Relaxed structures: In0.1875Al0.3125Ga0.5As0.3125Sb0.6875/In0.0625Al0.6875Ga0.25As0.0625Sb0.9375 on GaSb(001)

Each layer is strained to the substrate's lattice, and an alloy is one quasirandom cell.

Bulk In0.1875Al0.3125Ga0.5As0.3125Sb0.6875, strained in its (001) plane (5 Al, 5 As, 8 Ga, 3 In and 11 Sb atoms), relaxed in r2SCAN+rVV10:
32
Lattice="8.6394 0 0 0 8.6394 0 0 0 12.0183" pbc="T T T"
In 0.022 4.318 0.722
Al 4.308 4.321 0.794
In 8.529 8.634 0.8
Ga 4.436 8.635 0.854
Sb 2.228 8.636 2.343
As 6.414 0 2.373
Sb 2.203 4.323 2.405
Sb 6.442 4.32 2.398
Al 6.551 2.023 3.812
Al 6.557 6.616 3.809
Al 2.077 2.143 3.901
Ga 2.1 6.498 3.882
As 8.618 2.041 5.226
As 8.635 6.598 5.215
Sb 4.335 2.142 5.322
Sb 4.331 6.499 5.318
In 8.559 4.326 6.663
Ga 0.065 8.633 6.691
Ga 4.424 4.323 6.806
Ga 4.214 8.637 6.831
As 2.138 0 8.182
As 6.411 4.329 8.248
Sb 6.476 8.631 8.191
Sb 2.245 4.319 8.271
Al 6.436 2.255 9.621
Ga 6.441 6.401 9.632
Ga 2.196 2.026 9.659
Ga 2.197 6.612 9.653
Sb 8.627 2.136 11.069
Sb 8.626 6.497 11.066
Sb 4.331 2.126 11.271
Sb 4.337 6.511 11.263

Bulk In0.0625Al0.6875Ga0.25As0.0625Sb0.9375, strained in its (001) plane (11 Al, 1 As, 4 Ga, 1 In and 15 Sb atoms), relaxed in r2SCAN+rVV10:
32
Lattice="8.6394 0 0 0 8.6394 0 0 0 12.3526" pbc="T T T"
Ga 4.225 0.002 0.846
Al 0.01 4.319 0.768
Ga 4.31 4.317 0.772
Al 0.109 0.002 0.861
As 2.166 0 2.311
Sb 6.47 0.002 2.307
Sb 2.158 4.32 2.302
Sb 6.483 4.317 2.286
Al 2.154 2.063 3.747
Al 2.154 6.575 3.748
Al 6.488 2.169 3.839
Al 6.489 6.469 3.839
Sb 4.297 2.228 5.31
Sb 4.297 6.41 5.314
Sb 0.025 2.142 5.367
Sb 0.027 6.497 5.371
Al 0.003 0.003 6.946
Al 0.016 4.316 6.918
Ga 4.298 4.316 6.923
In 4.32 0.002 6.955
Sb 2.166 4.313 8.492
Sb 6.468 4.32 8.481
Sb 2.08 0.009 8.578
Sb 6.564 -0.001 8.572
Ga 2.149 2.181 10.064
Al 6.484 2.164 10.082
Al 2.152 6.462 10.066
Al 6.485 6.475 10.086
Sb 4.291 2.145 11.615
Sb 0.02 2.15 11.622
Sb 0.015 6.491 11.629
Sb 4.302 6.494 11.624

A superlattice of the two layers (26 Al, 10 As, 16 Ga, 6 In and 38 Sb atoms), relaxed in r2SCAN:
96
Lattice="8.6394 0 0 0 8.6394 0 0 0 36.5553" pbc="T T T"
In 0.02 4.323 0.652
Al 4.316 4.323 0.782
In 8.563 8.636 0.795
Ga 4.425 8.638 0.867
Sb 2.234 0 2.371
As 6.43 0.001 2.356
Sb 2.191 4.322 2.373
Sb 6.46 4.321 2.369
Al 6.557 2.028 3.798
Al 6.562 6.613 3.797
Al 2.075 2.157 3.901
Ga 2.097 6.485 3.881
As 8.616 2.047 5.228
As 8.632 6.593 5.218
Sb 4.339 2.148 5.317
Sb 4.335 6.494 5.313
In 8.559 4.326 6.678
Ga 0.064 8.634 6.692
Ga 4.427 4.324 6.812
Ga 4.219 8.637 6.83
As 2.141 0.001 8.19
Sb 6.477 8.632 8.203
Sb 2.249 4.319 8.286
As 6.408 4.329 8.265
Al 6.433 2.256 9.64
Ga 2.195 2.025 9.677
Ga 6.439 6.401 9.652
Ga 2.195 6.615 9.67
Sb 8.623 2.141 11.091
Sb 8.624 6.492 11.09
Sb 4.332 2.123 11.298
Sb 4.337 6.514 11.289
In 0.026 4.318 12.78
Al 4.307 4.321 12.836
In 8.513 8.634 12.838
Ga 4.439 8.635 12.913
Sb 6.432 4.319 14.45
Sb 2.209 8.635 14.38
As 6.422 8.639 14.448
Sb 2.216 4.324 14.462
Al 6.551 2.035 15.885
Al 2.066 2.132 15.944
Ga 2.085 6.51 15.932
Al 6.556 6.603 15.884
As 8.624 2.104 17.309
As 8.636 6.531 17.304
Sb 4.312 2.114 17.383
Sb 4.311 6.523 17.382
Al 8.625 4.322 18.569
Al 0.079 8.634 18.739
Ga 4.329 4.319 18.825
Ga 4.212 8.637 18.955
Sb 2.087 4.319 20.214
Sb 6.548 4.322 20.241
As 2.089 8.638 20.285
Sb 6.511 8.634 20.299
Al 2.106 2.074 21.698
Al 2.106 6.562 21.7
Al 6.522 2.176 21.805
Al 6.522 6.461 21.816
Sb 4.29 2.233 23.234
Sb 4.287 6.404 23.241
Sb 0.023 2.146 23.367
Sb 0.028 6.491 23.375
Al 0.005 0.003 24.933
In 4.318 0.002 24.898
Al 0.013 4.315 24.909
Ga 4.29 4.315 24.874
Sb 2.166 4.313 26.464
Sb 6.461 4.319 26.452
Sb 6.559 8.638 26.549
Sb 2.085 0.009 26.553
Ga 2.145 2.185 28.04
Al 2.147 6.458 28.041
Al 6.496 2.17 28.061
Al 6.497 6.468 28.065
Sb 0.028 2.167 29.629
Sb 4.294 2.152 29.569
Sb 0.024 6.473 29.637
Sb 4.304 6.487 29.578
Ga 4.231 0.003 31.127
Ga 4.308 4.317 31.081
Al 0.119 0.002 31.206
Al 0.029 4.318 31.182
As 2.211 0 32.62
Sb 6.445 0.005 32.606
Sb 6.436 4.316 32.64
Sb 2.224 4.319 32.699
Al 2.237 2.019 34.108
Al 2.237 6.621 34.107
Al 6.419 2.146 34.168
Al 6.419 6.494 34.158
Sb 0.014 6.532 35.544
Sb 0.017 2.108 35.55
Sb 4.322 2.118 35.811
Sb 4.325 6.523 35.806
